Relaxed crystal structures

AgCu2SbTe4 (I-42m), relaxed in r2SCAN:
{"group": "I-42m", "cell": {"a": 6.222, "c": 12.214}, "sites": [["Ag", "2a", 0, 0, 0], ["Cu", "4d", 0, 0.5, 0.25], ["Sb", "2b", 0, 0, 0.5], ["Te", "8i", 0.2472, 0.2472, 0.1417]]}
